Relaxed crystal structures

In7Te10 (R32), relaxed in HSE06+D3:
{"group": "R32", "cell": {"a": 14.646, "c": 18.664}, "sites": [["In", "6c", 0, 0, 0.0734], ["In", "18f", 0.0018, 0.5765, 0.2517], ["In", "18f", 0.0866, 0.8906, 0.2691], ["Te", "6c", 0, 0, 0.3377], ["Te", "9d", 0.3953, 0, 0], ["Te", "9e", 0.8426, 0, 0.5], ["Te", "18f", 0.0295, 0.5651, 0.4008], ["Te", "18f", 0.0388, 0.1945, 0.129]]}

CsAgTe (P4/nmm), relaxed in HSE06+D3:
{"group": "P4/nmm", "origin": 2, "cell": {"a": 4.846, "c": 8.339}, "sites": [["Ag", "2a", 0.75, 0.25, 0], ["Te", "2c", 0.25, 0.25, 0.1904], ["Cs", "2c", 0.25, 0.25, 0.6532]]}

CsCuTe (P4/nmm), relaxed in HSE06+D3:
{"group": "P4/nmm", "origin": 2, "cell": {"a": 4.616, "c": 8.191}, "sites": [["Cu", "2a", 0.75, 0.25, 0], ["Te", "2c", 0.25, 0.25, 0.1698], ["Cs", "2c", 0.25, 0.25, 0.6498]]}

Cs2LiAgTe2 (P-4m2), relaxed in HSE06+D3:
{"group": "P-4m2", "cell": {"a": 4.866, "c": 8.221}, "sites": [["Li", "1a", 0, 0, 0], ["Ag", "1b", 0.5, 0.5, 0], ["Te", "2g", 0, 0.5, 0.1835], ["Cs", "2g", 0, 0.5, 0.6537]]}

Cs2LiCuTe2 (Pccm), relaxed in HSE06+D3:
{"group": "Pccm", "cell": {"a": 6.72, "b": 8.078, "c": 6.74}, "sites": [["Cu", "2e", 0, 0, 0.25], ["Li", "2f", 0.5, 0, 0.25], ["Te", "4q", 0.2402, 0.1706, 0], ["Cs", "4q", 0.2519, 0.6532, 0]]}

Cs3Li2CuTe3 (Cmme), relaxed in HSE06+D3:
{"group": "Cmme", "cell": {"a": 20.352, "b": 6.795, "c": 8.066}, "sites": [["Cu", "4a", 0.25, 0, 0], ["Li", "8h", 0.0857, 0, 0], ["Te", "4g", 0, 0.25, 0.1731], ["Te", "8n", 0.3295, 0.25, 0.1706], ["Cs", "4g", 0, 0.25, 0.6547], ["Cs", "8n", 0.3327, 0.25, 0.6529]]}

Cs3Li2CuTe3 (Pmmn), relaxed in HSE06+D3:
{"group": "Pmmn", "origin": 2, "cell": {"a": 14.365, "b": 4.781, "c": 8.089}, "sites": [["Cu", "2b", 0.25, 0.75, -0.0043], ["Li", "4f", 0.0832, 0.25, -0.0017], ["Te", "2a", 0.25, 0.25, 0.1681], ["Te", "4f", 0.5865, 0.25, 0.1734], ["Cs", "2a", 0.25, 0.25, 0.6489], ["Cs", "4f", 0.5842, 0.25, 0.6545]]}

Cs8Li5Cu3Te8 (P-4m2), relaxed in HSE06+D3:
{"group": "P-4m2", "cell": {"a": 9.548, "c": 8.083}, "sites": [["Li", "1a", 0, 0, 0], ["Cu", "1b", 0.5, 0.5, 0], ["Cu", "2g", 0, 0.5, -0.0036], ["Li", "4h", 0.2506, 0.2506, 0], ["Te", "4j", 0.2547, 0, 0.1736], ["Te", "4k", 0.2497, 0.5, 0.1692], ["Cs", "4j", 0.2519, 0, 0.6536], ["Cs", "4k", 0.2529, 0.5, 0.6521]]}

Cs8Li5Cu3Te8 (Pm), relaxed in HSE06+D3:
{"group": "Pm", "cell": {"a": 14.206, "b": 9.024, "c": 6.364, "beta": 101.05}, "sites": [["Cu", "1a", 0.2165, 0, 0.9116], ["Li", "1b", 0.218, 0.5, 0.8829], ["Cu", "2c", 0.2799, 0.2478, 0.0948], ["Li", "1a", 0.7742, 0, 0.1263], ["Li", "1b", 0.7746, 0.5, 0.1251], ["Li", "2c", 0.7206, 0.25, 0.8737], ["Te", "1a", 0.3672, 0, 0.2179], ["Te", "1b", 0.3596, 0.5, 0.2189], ["Te", "2c", 0.1307, 0.2461, 0.7859], ["Te", "1a", 0.6312, 0, 0.7807], ["Te", "1b", 0.6301, 0.5, 0.7834], ["Te", "2c", 0.864, 0.2502, 0.2177], ["Cs", "1a", 0.09, 0, 0.3023], ["Cs", "1b", 0.0896, 0.5, 0.2906], ["Cs", "1a", 0.9113, 0, 0.7168], ["Cs", "1b", 0.9106, 0.5, 0.7137], ["Cs", "2c", 0.5835, 0.2526, 0.2833], ["Cs", "2c", 0.4063, 0.2461, 0.6998]]}

Cs8Li5Cu3Te8 (P222), relaxed in HSE06+D3:
{"group": "P222", "cell": {"a": 13.536, "b": 6.778, "c": 8.063}, "sites": [["Cu", "1a", 0, 0, 0], ["Cu", "1c", 0, 0.5, 0], ["Cu", "1b", 0.5, 0, 0], ["Li", "1e", 0.5, 0.5, 0], ["Li", "2i", 0.2474, 0, 0], ["Li", "2k", 0.2485, 0.5, 0], ["Te", "4u", 0.1193, 0.2506, 0.1707], ["Te", "4u", 0.3771, 0.756, 0.1722], ["Cs", "4u", 0.1248, 0.2495, 0.6532], ["Cs", "4u", 0.3732, 0.7484, 0.6534]]}

Cs8Li5Cu3Te8 (P-6m2), relaxed in HSE06+D3:
{"group": "P-6m2", "cell": {"a": 9.168, "c": 10.998}, "sites": [["Li", "1a", 0, 0, 0], ["Cu", "3j", 0.4996, 0.5004, 0], ["Te", "1e", "2/3", "1/3", 0], ["Te", "3j", 0.1697, 0.8303, 0], ["Te", "1b", 0, 0, 0.5], ["Te", "3k", 0.5002, 0.4998, 0.5], ["Li", "1f", "2/3", "1/3", 0.5], ["Li", "3k", 0.1668, 0.8332, 0.5], ["Cs", "2h", "1/3", "2/3", 0.2497], ["Cs", "6n", 0.8322, 0.1678, 0.2495]]}
